Relaxed structures from a DFT study of TiI adsorbed on Si-terminated C54-TiSi2(111) precovered with 8.8 Si per nm²

They can include metastable forms and reference structures, such as a clean host or a free molecule. Learned potentials proposed many of the starting structures, and made any amorphous part.

A slab (ISi60Ti25), relaxed in rev-vdW-DF2 with the first 30 atoms held:
86
Lattice="11.8869 0 0 -3.2621 11.4608 0 0 0 25" pbc="T T F"
Si 0.07 2.651 6
Si 6.014 2.651 6
Si 2.945 6.471 6
Si 8.889 6.471 6
Si -0.123 10.292 6
Si 5.82 10.292 6
Si 3.042 1.896 6.934
Si 8.986 1.896 6.934
Si -0.026 5.716 6.934
Si 5.917 5.716 6.934
Si 2.849 9.536 6.934
Si 8.792 9.536 6.934
Ti 5.072 0.384 7.256
Ti 11.016 0.384 7.256
Ti 2.004 4.204 7.256
Ti 7.947 4.204 7.256
Ti -1.065 8.024 7.256
Ti 4.879 8.024 7.256
Ti -0.968 3.448 8.19
Ti 4.975 3.448 8.19
Ti 1.907 7.269 8.19
Ti 7.85 7.269 8.19
Ti -1.162 11.089 8.19
Ti 4.782 11.089 8.19
Si 1.062 1.936 8.512
Si 7.005 1.936 8.512
Si 3.937 5.757 8.512
Si 9.88 5.757 8.512
Si 0.868 9.577 8.512
Si 6.812 9.577 8.512
Si 4.022 1.179 9.438
Si 9.942 1.175 9.432
Si 0.941 4.996 9.423
Si 6.899 5.008 9.424
Si -2.114 8.832 9.426
Si 3.82 8.822 9.427
Si 2.913 3.438 9.691
Si 8.862 3.425 9.703
Si -0.162 7.255 9.696
Si 5.793 7.261 9.703
Si 2.726 11.075 9.72
Si 8.663 11.078 9.691
Si -0.057 2.65 10.679
Si 5.917 2.659 10.693
Si 2.829 6.461 10.669
Si 8.783 6.488 10.672
Si -0.22 10.3 10.687
Si 5.712 10.288 10.711
Ti 7.962 1.139 11.029
Ti 2.007 1.155 10.967
Ti -1.062 4.971 10.979
Ti 4.9 4.977 10.982
Ti 1.819 8.777 10.975
Ti 7.783 8.803 10.984
Ti 10.894 0.39 11.912
Ti 1.849 4.19 11.91
Ti 7.829 4.257 11.895
Ti -1.191 8.034 11.934
Ti 4.731 8.006 11.942
Ti 4.965 0.397 11.963
Si 3.907 2.729 12.153
Si 9.841 2.746 12.228
Si 0.848 6.537 12.151
Si 6.809 6.58 12.176
Si 3.688 10.341 12.21
Si -2.2 10.386 12.164
Si 0.971 1.923 13.168
Si 7.062 2.219 13.231
Si 3.788 5.665 13.151
Si 9.784 5.738 13.193
Si 0.868 9.608 13.229
Si 6.759 9.586 13.186
Si 2.835 0.441 13.542
Si -0.208 4.256 13.541
Si 2.629 7.974 13.527
Si 9.035 0.435 13.64
Si 5.768 4.327 13.572
Si 8.62 8.085 13.554
Si 4.782 1.953 14.292
Si 1.734 5.76 14.35
Si 4.604 9.374 14.279
Si -1.281 9.619 14.319
Si 10.838 2 14.407
Si 7.699 5.829 14.364
Ti 6.733 0.212 14.602
I 6.951 0.483 17.172

A slab (ISi60Ti25), relaxed in rev-vdW-DF2 with the first 30 atoms held:
86
Lattice="11.8869 0 0 -3.2621 11.4608 0 0 0 25" pbc="T T F"
Si 0.07 2.651 6
Si 6.014 2.651 6
Si 2.945 6.471 6
Si 8.889 6.471 6
Si -0.123 10.292 6
Si 5.82 10.292 6
Si 3.042 1.896 6.934
Si 8.986 1.896 6.934
Si -0.026 5.716 6.934
Si 5.917 5.716 6.934
Si 2.849 9.536 6.934
Si 8.792 9.536 6.934
Ti 5.072 0.384 7.256
Ti 11.016 0.384 7.256
Ti 2.004 4.204 7.256
Ti 7.947 4.204 7.256
Ti -1.065 8.024 7.256
Ti 4.879 8.024 7.256
Ti -0.968 3.448 8.19
Ti 4.975 3.448 8.19
Ti 1.907 7.269 8.19
Ti 7.85 7.269 8.19
Ti -1.162 11.089 8.19
Ti 4.782 11.089 8.19
Si 1.062 1.936 8.512
Si 7.005 1.936 8.512
Si 3.937 5.757 8.512
Si 9.88 5.757 8.512
Si 0.868 9.577 8.512
Si 6.812 9.577 8.512
Si 4.023 1.191 9.426
Si 9.957 1.181 9.427
Si 0.931 4.995 9.432
Si 6.897 5 9.438
Si -2.113 8.828 9.423
Si 3.816 8.816 9.423
Si 2.913 3.437 9.691
Si 8.863 3.434 9.72
Si -0.15 7.246 9.703
Si 5.788 7.258 9.691
Si 2.713 11.076 9.696
Si 8.668 11.081 9.704
Si -0.038 2.647 10.711
Si 5.918 2.66 10.687
Si 2.818 6.47 10.679
Si 8.792 6.48 10.693
Si -0.23 10.309 10.672
Si 5.705 10.281 10.669
Ti 7.956 1.137 10.975
Ti 2.033 1.163 10.984
Ti -1.05 4.96 11.029
Ti 4.882 4.976 10.967
Ti 1.813 8.792 10.979
Ti 7.775 8.797 10.983
Ti 4.946 0.393 11.933
Ti 10.868 0.365 11.942
Ti 1.882 4.21 11.912
Ti 4.724 8.01 11.91
Ti -1.183 8.077 11.895
Ti 7.84 4.218 11.964
Si 3.937 2.745 12.164
Si 9.825 2.7 12.21
Si 6.782 6.55 12.154
Si 0.829 6.567 12.228
Si -2.203 10.4 12.176
Si 3.723 10.357 12.152
Si 1.009 1.946 13.185
Si 7.005 1.968 13.229
Si 3.845 5.743 13.168
Si 9.938 6.039 13.23
Si 6.663 9.485 13.151
Si 0.773 9.559 13.193
Si 8.766 0.333 13.527
Si 5.709 4.261 13.542
Si 2.667 8.077 13.541
Si 2.871 0.445 13.555
Si 0.023 4.255 13.639
Si 8.642 8.147 13.573
Si 10.741 1.733 14.279
Si 4.857 1.978 14.319
Si 7.658 5.774 14.292
Si 4.609 9.58 14.35
Si 1.826 5.82 14.407
Si -1.313 9.649 14.363
Ti 9.609 4.032 14.601
I 9.837 4.312 17.169
